Relaxed crystal structures

K2UTe3 (C2/m), relaxed in PBE:
{"group": "C2/m", "cell": {"a": 8.089, "b": 14.086, "c": 8.636, "beta": 108.65}, "sites": [["K", "2a", 0, 0, 0], ["K", "2d", 0, 0.5, 0.5], ["K", "4g", 0, 0.3441, 0], ["U", "4h", 0, 0.1681, 0.5], ["Te", "4i", 0.202, 0, 0.7102], ["Te", "8j", 0.2423, 0.1845, 0.288]]}

Sr2UTe3 (C2/m), relaxed in PBE:
{"group": "C2/m", "cell": {"a": 7.975, "b": 13.802, "c": 8.084, "beta": 109.21}, "sites": [["Sr", "2a", 0, 0, 0], ["Sr", "2d", 0, 0.5, 0.5], ["Sr", "4g", 0, 0.337, 0], ["U", "4h", 0, 0.1676, 0.5], ["Te", "4i", 0.2376, 0, 0.7384], ["Te", "8j", 0.2482, 0.171, 0.2591]]}

La2UBi3 (C2/m), relaxed in PBE:
{"group": "C2/m", "cell": {"a": 7.984, "b": 13.834, "c": 8.134, "beta": 109.1}, "sites": [["La", "2a", 0, 0, 0], ["La", "2d", 0, 0.5, 0.5], ["La", "4g", 0, 0.3362, 0], ["U", "4h", 0, 0.1676, 0.5], ["Bi", "4i", 0.2396, 0, 0.7414], ["Bi", "8j", 0.2481, 0.1702, 0.2565]]}

KSrUTe3 (C2/m), relaxed in PBE:
{"group": "C2/m", "cell": {"a": 8.117, "b": 13.841, "c": 8.358, "beta": 108.66}, "sites": [["Sr", "2a", 0, 0, 0], ["Sr", "2d", 0, 0.5, 0.5], ["K", "4g", 0, 0.3393, 0], ["U", "4h", 0, 0.1703, 0.5], ["Te", "4i", 0.2169, 0, 0.7237], ["Te", "8j", 0.2463, 0.17, 0.2742]]}

KBaUTe3 (C2/m), relaxed in PBE:
{"group": "C2/m", "cell": {"a": 8.268, "b": 14.088, "c": 8.559, "beta": 108.94}, "sites": [["Ba", "2a", 0, 0, 0], ["Ba", "2d", 0, 0.5, 0.5], ["K", "4g", 0, 0.3409, 0], ["U", "4h", 0, 0.1696, 0.5], ["Te", "4i", 0.213, 0, 0.7184], ["Te", "8j", 0.2419, 0.1771, 0.2772]]}

Sr2BiUTe2 (C2/m), relaxed in PBE:
{"group": "C2/m", "cell": {"a": 8.057, "b": 14.001, "c": 8.162, "beta": 109.35}, "sites": [["Sr", "2a", 0, 0, 0], ["Sr", "2d", 0, 0.5, 0.5], ["Sr", "4g", 0, 0.3378, 0], ["U", "4h", 0, 0.1646, 0.5], ["Bi", "4i", 0.2333, 0, 0.7361], ["Te", "8j", 0.2483, 0.1739, 0.2642]]}

RbBaUTe3 (C2/m), relaxed in PBE:
{"group": "C2/m", "cell": {"a": 8.409, "b": 14.28, "c": 8.678, "beta": 108.61}, "sites": [["Ba", "2a", 0, 0, 0], ["Ba", "2d", 0, 0.5, 0.5], ["Rb", "4g", 0, 0.3417, 0], ["U", "4h", 0, 0.1697, 0.5], ["Te", "4i", 0.2074, 0, 0.7145], ["Te", "8j", 0.2436, 0.1743, 0.2818]]}

NaSrUTe3 (C2/m), relaxed in PBE:
{"group": "C2/m", "cell": {"a": 7.91, "b": 14.06, "c": 7.879, "beta": 109.5}, "sites": [["U", "2a", 0, 0, 0], ["U", "2d", 0, 0.5, 0.5], ["Na", "4g", 0, 0.3324, 0], ["Sr", "4h", 0, 0.1684, 0.5], ["Te", "4i", 0.2525, 0, 0.7532], ["Te", "8j", 0.2533, 0.1562, 0.2465]]}

NaBaUTe3 (C2/m), relaxed in PBE:
{"group": "C2/m", "cell": {"a": 8.056, "b": 14.555, "c": 7.975, "beta": 109.6}, "sites": [["U", "2a", 0, 0, 0], ["U", "2d", 0, 0.5, 0.5], ["Na", "4g", 0, 0.3372, 0], ["Ba", "4h", 0, 0.1707, 0.5], ["Te", "4i", 0.2557, 0, 0.7558], ["Te", "8j", 0.2563, 0.1497, 0.2394]]}
